Relaxed surfaces of Co4MnHfAl2 (P4/mmm)

Miller indices refer to the conventional cell with roughly a = 4.1 Å, c = 5.8 Å. A slab's termination, or an adsorbate's site, needn't be the most stable one. Unless it was free, the lattice is the bulk crystal's, which may come from another functional.

A (100) slab (6 Al, 12 Co, 3 Hf and 3 Mn atoms, net moment 18.5 μB), relaxed in r2SCAN with the first 8 atoms held:
24
Lattice="4.1009 0 0 0 5.9185 0 0 0 25.2523" pbc="T T F"
Al 2.05 0 11.601
Co 0 1.407 11.601
Hf 2.05 2.959 11.601
Co 0 4.512 11.601
Mn 0 0 13.651
Co 2.05 1.407 13.651
Al 0 2.959 13.651
Co 2.05 4.512 13.651
Hf 2.05 2.959 7.378
Al 2.05 0 7.538
Co 0 1.352 7.606
Co 0 4.567 7.606
Co 2.05 1.461 9.509
Al 0 2.959 9.515
Co 2.05 4.458 9.509
Mn 0 0 9.602
Al 2.05 0 15.73
Co 0 1.42 15.674
Hf 2.05 2.959 15.721
Co 0 4.499 15.674
Mn 0 0 17.646
Al 0 2.959 17.737
Co 2.05 1.483 17.823
Co 2.05 4.436 17.823

A (112) slab (10 Al, 20 Co, 5 Hf and 5 Mn atoms, net moment 32.3 μB), relaxed in r2SCAN:
40
Lattice="5.7996 0 0 0 8.2863 0 0 0 23.3863" pbc="T T F"
Co 1.389 0.048 7.497
Co 4.411 0.048 7.497
Hf 2.9 2.192 7.466
Al 0 2.19 7.644
Co 1.35 4.244 7.623
Co 4.449 4.244 7.623
Mn 2.9 6.249 7.619
Al 0 6.266 7.582
Hf 0 0.095 9.621
Al 2.9 0.106 9.581
Co 1.497 2.206 9.632
Co 4.303 2.206 9.632
Al 2.9 4.229 9.597
Co 1.441 6.251 9.592
Co 4.359 6.251 9.592
Mn 0 4.225 9.659
Co 1.463 0.184 11.73
Co 4.336 0.184 11.73
Al 0 2.198 11.693
Mn 2.9 2.198 11.693
Co 1.463 4.211 11.657
Co 4.336 4.211 11.657
Al 0 6.341 11.693
Hf 2.9 6.341 11.693
Mn 0 0.171 13.727
Al 2.9 0.167 13.789
Co 1.497 2.19 13.754
Co 4.303 2.19 13.754
Hf 0 4.3 13.765
Al 2.9 4.289 13.805
Co 1.441 6.431 13.794
Co 4.359 6.431 13.794
Al 0 2.205 15.742
Co 1.35 0.151 15.763
Co 4.449 0.151 15.763
Al 0 6.416 15.804
Mn 2.9 6.433 15.767
Hf 2.9 2.204 15.92
Co 1.389 4.347 15.889
Co 4.411 4.347 15.889

A (111) slab (16 Al, 32 Co, 8 Hf and 8 Mn atoms, net moment 56.1 μB), relaxed in r2SCAN:
64
Lattice="5.7996 0 0 0 13.1814 0 0 0 25.4161" pbc="T T F"
Al 2.9 13.141 7.628
Mn 0 13.18 7.587
Co 1.392 5.011 8.248
Co 4.407 5.011 8.248
Co 1.535 11.267 8.195
Co 4.264 11.267 8.195
Hf 2.9 2.781 8.718
Hf 0 9.235 8.659
Al 0 2.806 8.839
Al 2.9 9.283 8.806
Co 1.49 7.132 9.342
Co 4.309 7.132 9.342
Co 1.47 0.744 9.404
Co 4.33 0.744 9.404
Al 0 11.915 10.053
Mn 2.9 11.921 10.119
Al 2.9 5.283 10.225
Mn 0 5.312 10.26
Co 1.407 9.971 10.687
Co 4.393 9.971 10.687
Co 1.487 3.398 10.79
Co 4.312 3.398 10.79
Al 0 7.943 11.341
Hf 0 1.394 11.425
Al 2.9 1.398 11.386
Hf 2.9 7.958 11.365
Co 1.438 12.542 12.005
Co 4.362 12.542 12.005
Co 1.47 5.956 12.113
Co 4.33 5.956 12.113
Mn 0 10.631 12.649
Al 2.9 10.628 12.648
Al 0 4.041 12.768
Mn 2.9 4.038 12.767
Co 1.43 8.712 13.303
Co 4.37 8.712 13.303
Co 1.462 2.127 13.411
Co 4.338 2.127 13.411
Al 0 0.09 14.03
Hf 2.9 0.093 13.991
Hf 0 6.711 14.051
Al 2.9 6.725 14.075
Co 1.412 11.271 14.626
Co 4.387 11.271 14.626
Co 1.493 4.698 14.729
Co 4.307 4.698 14.729
Al 0 9.385 15.191
Mn 2.9 9.357 15.156
Mn 0 2.747 15.297
Al 2.9 2.753 15.363
Co 1.43 0.743 16.012
Co 4.37 0.743 16.012
Co 1.41 7.537 16.075
Co 4.39 7.537 16.075
Al 0 5.386 16.61
Al 2.9 11.862 16.578
Hf 0 11.887 16.698
Hf 2.9 5.434 16.757
Co 1.365 3.402 17.221
Co 4.435 3.402 17.221
Co 1.508 9.658 17.168
Co 4.292 9.658 17.168
Al 0 1.527 17.788
Mn 2.9 1.489 17.829

A (113) slab (14 Al, 28 Co, 7 Hf and 7 Mn atoms, net moment 47 μB), relaxed in r2SCAN with the first 20 atoms held:
56
Lattice="5.7996 0 0 2.8998 10.5218 0 0 0 26.0702" pbc="T T F"
Co 4.35 7.717 11.11
Co 7.249 7.717 11.11
Hf 2.9 9.789 11.578
Al 5.8 9.789 11.578
Co 1.45 1.339 12.046
Co 4.35 1.339 12.046
Al 2.9 3.329 12.393
Mn 5.8 3.329 12.393
Co 4.35 5.319 12.741
Co 7.249 5.319 12.741
Al 2.9 7.391 13.209
Hf 5.8 7.391 13.209
Co 4.35 9.463 13.677
Co 7.249 9.463 13.677
Mn 2.9 0.932 14.025
Al 5.8 0.932 14.025
Co 1.45 2.922 14.372
Co 4.35 2.922 14.372
Hf 2.9 4.994 14.84
Al 5.8 4.994 14.84
Mn 5.8 0.097 7.571
Al 5.8 10.481 7.579
Co 1.571 2.031 7.85
Co 4.228 2.031 7.85
Hf 5.8 4.104 8.238
Al 2.9 4.126 8.43
Co 4.283 6.142 8.737
Co 7.317 6.142 8.737
Al 2.9 8.137 9.142
Mn 5.8 8.099 9.159
Co 4.351 10.097 9.471
Co 7.248 10.097 9.471
Al 5.8 1.692 9.933
Hf 2.9 1.675 9.962
Co 1.399 3.738 10.366
Co 4.4 3.738 10.366
Al 5.8 5.737 10.719
Mn 2.9 5.726 10.764
Co 4.342 7.065 15.307
Co 7.257 7.065 15.307
Mn 2.9 9.067 15.648
Al 5.8 9.043 15.7
Co 1.485 0.515 16.034
Co 4.314 0.515 16.034
Al 2.9 2.505 16.387
Hf 5.8 2.6 16.421
Co 1.619 4.562 17.103
Co 4.18 4.562 17.103
Al 2.9 6.726 17.281
Mn 5.8 6.659 17.27
Co 4.269 8.71 17.655
Co 7.33 8.71 17.655
Al 5.8 0.233 18.032
Hf 2.9 0.201 18.161
Co 1.371 2.422 18.46
Co 4.428 2.422 18.46
